Relaxed surfaces of Ir6B3InSn2 (P-62m)

Miller indices refer to the conventional cell with roughly a = 5.6 Å, c = 13.3 Å. A slab's termination, or an adsorbate's site, needn't be the most stable one. Unless it was free, the lattice is the bulk crystal's, which may come from another functional.

A (0001) slab (6 B, 2 In, 12 Ir and 4 Sn atoms), relaxed in r2SCAN with the first 12 atoms held:
24
Lattice="5.6012 0 0 -2.8006 4.8508 0 0 0 26.0909" pbc="T T F"
B 2.801 1.617 10.778
B 0 3.234 10.778
Sn 0 0 12.087
Ir 2.573 0 12.365
Ir -1.286 2.228 12.365
Ir 1.514 2.623 12.365
B 2.801 1.617 13.813
B 0 3.234 13.813
Ir 2.573 0 15.26
Ir -1.286 2.228 15.26
Ir 1.514 2.623 15.26
Sn 0 0 15.538
In 2.801 1.617 7.095
In 0 3.234 7.095
Sn 0 0 8.863
Ir 2.53 0 9.463
Ir -1.265 2.191 9.463
Ir 1.536 2.66 9.463
B 2.801 1.617 16.874
B 0 3.234 16.874
Ir 2.565 0 18.098
Ir -1.283 2.222 18.098
Ir 1.518 2.629 18.098
Sn 0 0 18.907

A (0001) slab (6 B, 2 In, 12 Ir and 4 Sn atoms), relaxed in r2SCAN with the first 12 atoms held:
24
Lattice="5.6012 0 0 -2.8006 4.8508 0 0 0 26.0909" pbc="T T F"
In 2.801 1.617 5.845
In 0 3.234 5.845
Sn 0 0 7.613
Ir 2.53 0 8.213
Ir -1.265 2.191 8.213
Ir 1.536 2.66 8.213
B 2.801 1.617 9.528
B 0 3.234 9.528
Sn 0 0 10.837
Ir 2.573 0 11.115
Ir -1.286 2.228 11.115
Ir 1.514 2.623 11.115
B 2.801 1.617 12.553
B 0 3.234 12.553
Ir 2.564 0 13.957
Ir -1.282 2.22 13.957
Ir 1.519 2.63 13.957
Sn 0 0 14.667
B 2.801 1.617 15.56
B 0 3.234 15.56
Ir 2.493 0 16.78
Ir -1.246 2.159 16.78
Ir 1.554 2.692 16.78
Sn 0 0 17.827

A (0001) slab with H added as an adsorbate (18 B, 1 H, 6 In, 36 Ir and 12 Sn atoms), relaxed in r2SCAN with the first 36 atoms held:
73
Lattice="0 9.7016 0 -8.4018 4.8508 0 0 0 26.0909" pbc="T T F"
In -2.801 1.617 5.845
In -5.601 3.234 5.845
In 0 3.234 5.845
In -5.601 6.468 5.845
In 0 6.468 5.845
In -2.801 8.085 5.845
Sn 0 0 7.613
Sn -2.801 4.851 7.613
Sn -5.601 9.702 7.613
Ir -1.265 2.191 8.213
Ir -4.065 2.66 8.213
Ir -5.872 4.851 8.213
Ir -0.271 4.851 8.213
Ir -4.065 7.042 8.213
Ir -6.866 7.511 8.213
Ir -1.265 7.511 8.213
Ir -3.072 9.702 8.213
Ir -6.866 11.892 8.213
B -2.801 1.617 9.528
B -5.601 3.234 9.528
B 0 3.234 9.528
B -5.601 6.468 9.528
B 0 6.468 9.528
B -2.801 8.085 9.528
Sn 0 0 10.837
Sn -2.801 4.851 10.837
Sn -5.601 9.702 10.837
Ir -1.286 2.228 11.115
Ir -4.087 2.623 11.115
Ir -5.829 4.851 11.115
Ir -0.228 4.851 11.115
Ir -4.087 7.079 11.115
Ir -6.888 7.473 11.115
Ir -1.286 7.473 11.115
Ir -3.028 9.702 11.115
Ir -6.888 11.93 11.115
B -2.807 1.622 12.541
B -5.608 6.474 12.558
B -8.395 8.095 12.551
B -2.8 8.079 12.552
B -8.396 11.314 12.565
B -5.614 12.925 12.561
Ir -3.024 9.698 13.928
Ir -1.281 2.228 13.958
Ir -4.088 2.623 13.956
Ir -5.836 4.849 13.976
Ir -0.229 4.849 13.974
Ir -4.081 7.067 13.961
Ir -6.874 7.492 13.964
Ir -1.282 7.47 13.978
Ir -6.883 11.918 14
Sn -0.019 0.018 14.506
Sn -2.795 4.831 14.598
Sn -5.562 9.697 14.63
B -2.775 1.654 15.531
B -5.612 3.244 15.593
B -0.08 3.209 15.574
B -5.629 6.466 15.558
B -0.035 6.468 15.609
B -2.809 8.108 15.551
Ir -3.274 9.735 16.715
Ir -1.216 2.001 16.833
Ir -4.022 2.735 16.766
Ir -0.332 4.835 16.802
Ir -5.806 4.882 16.832
Ir -4.136 7.131 16.788
Ir -6.902 7.506 16.778
Ir -1.346 7.501 16.825
Ir -6.925 11.972 16.831
Sn -2.879 4.992 17.778
Sn -5.761 9.714 17.8
Sn -8.301 14.408 17.762
H -1.389 2.183 18.412

A (0001) slab with H added as an adsorbate (18 B, 1 H, 6 In, 36 Ir and 12 Sn atoms), relaxed in r2SCAN with the first 36 atoms held:
73
Lattice="0 9.7016 0 -8.4018 4.8508 0 0 0 26.0909" pbc="T T F"
In -2.801 1.617 5.845
In -5.601 3.234 5.845
In 0 3.234 5.845
In -5.601 6.468 5.845
In 0 6.468 5.845
In -2.801 8.085 5.845
Sn 0 0 7.613
Sn -2.801 4.851 7.613
Sn -5.601 9.702 7.613
Ir -1.265 2.191 8.213
Ir -4.065 2.66 8.213
Ir -5.872 4.851 8.213
Ir -0.271 4.851 8.213
Ir -4.065 7.042 8.213
Ir -6.866 7.511 8.213
Ir -1.265 7.511 8.213
Ir -3.072 9.702 8.213
Ir -6.866 11.892 8.213
B -2.801 1.617 9.528
B -5.601 3.234 9.528
B 0 3.234 9.528
B -5.601 6.468 9.528
B 0 6.468 9.528
B -2.801 8.085 9.528
Sn 0 0 10.837
Sn -2.801 4.851 10.837
Sn -5.601 9.702 10.837
Ir -1.286 2.228 11.115
Ir -4.087 2.623 11.115
Ir -5.829 4.851 11.115
Ir -0.228 4.851 11.115
Ir -4.087 7.079 11.115
Ir -6.888 7.473 11.115
Ir -1.286 7.473 11.115
Ir -3.028 9.702 11.115
Ir -6.888 11.93 11.115
B -2.801 1.617 12.523
B -5.601 6.468 12.571
B 0 6.468 12.582
B -8.383 8.114 12.555
B -2.785 8.054 12.555
B -5.636 12.937 12.555
Ir -1.277 2.235 13.916
Ir -4.097 2.627 13.916
Ir -3.027 9.691 13.916
Ir -5.851 4.852 13.975
Ir -0.23 4.852 14.001
Ir -4.077 7.06 13.975
Ir -6.876 7.492 13.975
Ir -1.285 7.475 14.001
Ir -6.887 11.928 14.001
Sn -0.037 0.028 14.612
Sn -2.807 4.804 14.612
Sn -5.558 9.72 14.612
B -2.801 1.617 15.404
B -0.075 3.21 15.6
B -5.601 6.468 15.556
B 0 6.468 15.638
B -2.784 8.162 15.6
B -5.543 12.882 15.6
Ir -1.18 1.818 16.695
Ir -3.785 2.92 16.695
Ir -3.437 9.815 16.695
Ir -0.221 4.818 16.838
Ir -5.66 4.852 16.798
Ir -4.173 7.225 16.798
Ir -6.971 7.326 16.798
Ir -1.318 7.484 16.838
Ir -6.862 11.952 16.838
H -2.801 1.617 17.734
Sn -2.785 5.18 17.826
Sn -5.894 9.551 17.826
Sn -8.125 14.374 17.826

A (0001) slab (18 B, 6 In, 36 Ir and 12 Sn atoms), relaxed in r2SCAN with the first 36 atoms held:
72
Lattice="0 9.7016 0 -8.4018 4.8508 0 0 0 26.0909" pbc="T T F"
In -2.801 1.617 5.845
In -5.601 3.234 5.845
In 0 3.234 5.845
In -5.601 6.468 5.845
In 0 6.468 5.845
In -2.801 8.085 5.845
Sn 0 0 7.613
Sn -2.801 4.851 7.613
Sn -5.601 9.702 7.613
Ir -1.265 2.191 8.213
Ir -4.065 2.66 8.213
Ir -5.872 4.851 8.213
Ir -0.271 4.851 8.213
Ir -4.065 7.042 8.213
Ir -6.866 7.511 8.213
Ir -1.265 7.511 8.213
Ir -3.072 9.702 8.213
Ir -6.866 11.892 8.213
B -2.801 1.617 9.528
B -5.601 3.234 9.528
B 0 3.234 9.528
B -5.601 6.468 9.528
B 0 6.468 9.528
B -2.801 8.085 9.528
Sn 0 0 10.837
Sn -2.801 4.851 10.837
Sn -5.601 9.702 10.837
Ir -1.286 2.228 11.115
Ir -4.087 2.623 11.115
Ir -5.829 4.851 11.115
Ir -0.228 4.851 11.115
Ir -4.087 7.079 11.115
Ir -6.888 7.473 11.115
Ir -1.286 7.473 11.115
Ir -3.028 9.702 11.115
Ir -6.888 11.93 11.115
B -2.802 1.62 12.545
B -5.606 6.466 12.558
B 0.001 6.467 12.561
B -8.397 8.093 12.555
B -2.794 8.073 12.552
B -5.613 12.934 12.556
Ir -1.287 2.241 13.946
Ir -3.013 9.7 13.94
Ir -4.092 2.622 13.951
Ir -5.841 4.85 13.972
Ir -0.229 4.855 13.976
Ir -4.082 7.073 13.966
Ir -6.882 7.483 13.973
Ir -1.277 7.478 13.977
Ir -6.884 11.921 13.98
Sn -0.018 0.024 14.585
Sn -2.804 4.836 14.571
Sn -5.566 9.703 14.576
B -2.808 11.314 15.532
B -0.014 3.229 15.575
B -5.61 6.463 15.575
B -0.008 6.463 15.598
B -2.801 8.082 15.565
B -5.607 12.921 15.579
Ir -3.205 9.709 16.749
Ir -1.235 2.071 16.758
Ir -4.018 2.707 16.772
Ir -5.822 4.845 16.812
Ir -0.278 4.831 16.815
Ir -4.09 7.066 16.802
Ir -6.898 7.461 16.812
Ir -1.293 7.505 16.816
Ir -6.882 11.916 16.825
Sn -2.81 4.907 17.779
Sn -5.707 9.673 17.783
Sn -8.331 14.485 17.79

A (0001) slab with S added as an adsorbate (18 B, 6 In, 36 Ir, 1 S and 12 Sn atoms), relaxed in r2SCAN with the first 36 atoms held:
73
Lattice="0 9.7016 0 -8.4018 4.8508 0 0 0 26.0909" pbc="T T F"
In -2.801 1.617 5.845
In -5.601 3.234 5.845
In 0 3.234 5.845
In -5.601 6.468 5.845
In 0 6.468 5.845
In -2.801 8.085 5.845
Sn 0 0 7.613
Sn -2.801 4.851 7.613
Sn -5.601 9.702 7.613
Ir -1.265 2.191 8.213
Ir -4.065 2.66 8.213
Ir -5.872 4.851 8.213
Ir -0.271 4.851 8.213
Ir -4.065 7.042 8.213
Ir -6.866 7.511 8.213
Ir -1.265 7.511 8.213
Ir -3.072 9.702 8.213
Ir -6.866 11.892 8.213
B -2.801 1.617 9.528
B -5.601 3.234 9.528
B 0 3.234 9.528
B -5.601 6.468 9.528
B 0 6.468 9.528
B -2.801 8.085 9.528
Sn 0 0 10.837
Sn -2.801 4.851 10.837
Sn -5.601 9.702 10.837
Ir -1.286 2.228 11.115
Ir -4.087 2.623 11.115
Ir -5.829 4.851 11.115
Ir -0.228 4.851 11.115
Ir -4.087 7.079 11.115
Ir -6.888 7.473 11.115
Ir -1.286 7.473 11.115
Ir -3.028 9.702 11.115
Ir -6.888 11.93 11.115
B -2.801 1.617 12.524
B -5.601 6.468 12.566
B 0 6.468 12.584
B -8.384 8.112 12.551
B -2.786 8.056 12.551
B -5.633 12.937 12.551
Ir -1.254 2.208 13.926
Ir -4.086 2.661 13.926
Ir -3.062 9.683 13.926
Ir -0.217 4.846 14.004
Ir -5.851 4.857 13.974
Ir -4.081 7.057 13.974
Ir -6.871 7.489 13.974
Ir -1.296 7.466 14.004
Ir -6.889 11.941 14.004
Sn -2.789 4.821 14.582
Sn -5.581 9.727 14.582
Sn -0.032 9.707 14.582
B -2.801 1.617 15.374
B -5.601 6.468 15.541
B -5.501 3.18 15.595
B -0.097 3.173 15.595
B -2.805 8.199 15.595
B 0 6.468 15.656
Ir -1.217 1.808 16.738
Ir -3.757 2.893 16.738
Ir -3.427 9.852 16.738
Ir -0.226 4.794 16.823
Ir -5.634 4.859 16.795
Ir -4.192 7.244 16.795
Ir -6.978 7.3 16.795
Ir -1.337 7.5 16.823
Ir -6.84 11.96 16.823
Sn -2.793 5.247 17.836
Sn -5.948 9.511 17.836
Sn -8.063 14.348 17.836
S -2.801 1.617 18.482

A (0001) slab with S added as an adsorbate (18 B, 6 In, 36 Ir, 1 S and 12 Sn atoms), relaxed in r2SCAN with the first 36 atoms held:
73
Lattice="0 9.7016 0 -8.4018 4.8508 0 0 0 26.0909" pbc="T T F"
In -2.801 1.617 5.845
In -5.601 3.234 5.845
In 0 3.234 5.845
In -5.601 6.468 5.845
In 0 6.468 5.845
In -2.801 8.085 5.845
Sn 0 0 7.613
Sn -2.801 4.851 7.613
Sn -5.601 9.702 7.613
Ir -1.265 2.191 8.213
Ir -4.065 2.66 8.213
Ir -5.872 4.851 8.213
Ir -0.271 4.851 8.213
Ir -4.065 7.042 8.213
Ir -6.866 7.511 8.213
Ir -1.265 7.511 8.213
Ir -3.072 9.702 8.213
Ir -6.866 11.892 8.213
B -2.801 1.617 9.528
B -5.601 3.234 9.528
B 0 3.234 9.528
B -5.601 6.468 9.528
B 0 6.468 9.528
B -2.801 8.085 9.528
Sn 0 0 10.837
Sn -2.801 4.851 10.837
Sn -5.601 9.702 10.837
Ir -1.286 2.228 11.115
Ir -4.087 2.623 11.115
Ir -5.829 4.851 11.115
Ir -0.228 4.851 11.115
Ir -4.087 7.079 11.115
Ir -6.888 7.473 11.115
Ir -1.286 7.473 11.115
Ir -3.028 9.702 11.115
Ir -6.888 11.93 11.115
B -2.798 1.619 12.548
B -5.601 6.467 12.541
B -5.617 12.925 12.546
B -0.013 3.248 12.551
B -0.008 6.484 12.567
B -2.78 8.087 12.561
Ir -4.091 2.607 13.929
Ir -5.837 4.85 13.943
Ir -6.88 7.488 13.932
Ir -1.272 2.207 13.959
Ir -0.264 4.855 13.971
Ir -4.069 7.072 13.956
Ir -1.254 7.505 13.994
Ir -3.006 9.701 13.951
Ir -6.867 11.874 14.011
Sn -5.549 9.663 14.64
Sn -2.842 4.816 14.661
Sn -8.367 4.878 14.876
B -2.804 1.664 15.545
B -0.004 3.252 15.524
B -5.637 6.457 15.497
B -5.655 12.945 15.518
B -2.846 8.101 15.568
B -8.37 11.356 15.594
Ir -3.995 2.874 16.709
Ir -6.056 4.868 16.744
Ir -6.837 7.616 16.737
Ir -1.227 2.181 16.779
Ir -0.21 4.86 16.803
Ir -4.144 7.027 16.769
Ir -1.369 7.431 16.818
Ir -3.237 9.748 16.758
Ir -6.93 12.056 16.92
Sn -2.683 4.993 17.845
Sn -5.728 9.802 17.836
Sn -0.847 9.668 18.171
S -6.874 13.607 18.697

A (0001) slab (18 B, 6 In, 36 Ir and 12 Sn atoms), relaxed in r2SCAN with the first 36 atoms held:
72
Lattice="0 9.7016 0 -8.4018 4.8508 0 0 0 26.0909" pbc="T T F"
In -2.801 1.617 5.845
In -5.601 3.234 5.845
In 0 3.234 5.845
In -5.601 6.468 5.845
In 0 6.468 5.845
In -2.801 8.085 5.845
Sn 0 0 7.613
Sn -2.801 4.851 7.613
Sn -5.601 9.702 7.613
Ir -1.265 2.191 8.213
Ir -4.065 2.66 8.213
Ir -5.872 4.851 8.213
Ir -0.271 4.851 8.213
Ir -4.065 7.042 8.213
Ir -6.866 7.511 8.213
Ir -1.265 7.511 8.213
Ir -3.072 9.702 8.213
Ir -6.866 11.892 8.213
B -2.801 1.617 9.528
B -5.601 3.234 9.528
B 0 3.234 9.528
B -5.601 6.468 9.528
B 0 6.468 9.528
B -2.801 8.085 9.528
Sn 0 0 10.837
Sn -2.801 4.851 10.837
Sn -5.601 9.702 10.837
Ir -1.286 2.228 11.115
Ir -4.087 2.623 11.115
Ir -5.829 4.851 11.115
Ir -0.228 4.851 11.115
Ir -4.087 7.079 11.115
Ir -6.888 7.473 11.115
Ir -1.286 7.473 11.115
Ir -3.028 9.702 11.115
Ir -6.888 11.93 11.115
B -2.801 1.617 12.54
B -5.601 6.468 12.56
B 0 6.468 12.565
B -8.394 8.101 12.554
B -2.791 8.07 12.554
B -5.619 12.934 12.554
Ir -1.288 2.241 13.937
Ir -4.097 2.615 13.937
Ir -3.017 9.696 13.937
Ir -5.843 4.85 13.971
Ir -0.237 4.855 13.984
Ir -4.079 7.067 13.971
Ir -6.881 7.486 13.971
Ir -1.278 7.479 13.984
Ir -6.887 11.919 13.984
Sn -0.022 0.03 14.598
Sn -2.815 4.817 14.598
Sn -5.564 9.706 14.598
B -2.801 1.617 15.511
B -0.015 3.234 15.574
B -5.601 6.468 15.572
B 0 6.468 15.607
B -2.793 8.098 15.574
B -5.594 12.923 15.574
Ir -1.215 2.04 16.741
Ir -3.96 2.778 16.741
Ir -3.227 9.734 16.741
Ir -0.244 4.833 16.825
Ir -5.8 4.851 16.808
Ir -4.102 7.104 16.808
Ir -6.902 7.448 16.808
Ir -1.294 7.497 16.825
Ir -6.863 11.925 16.825
Sn -2.78 4.98 17.797
Sn -5.723 9.655 17.797
Sn -8.301 14.47 17.797
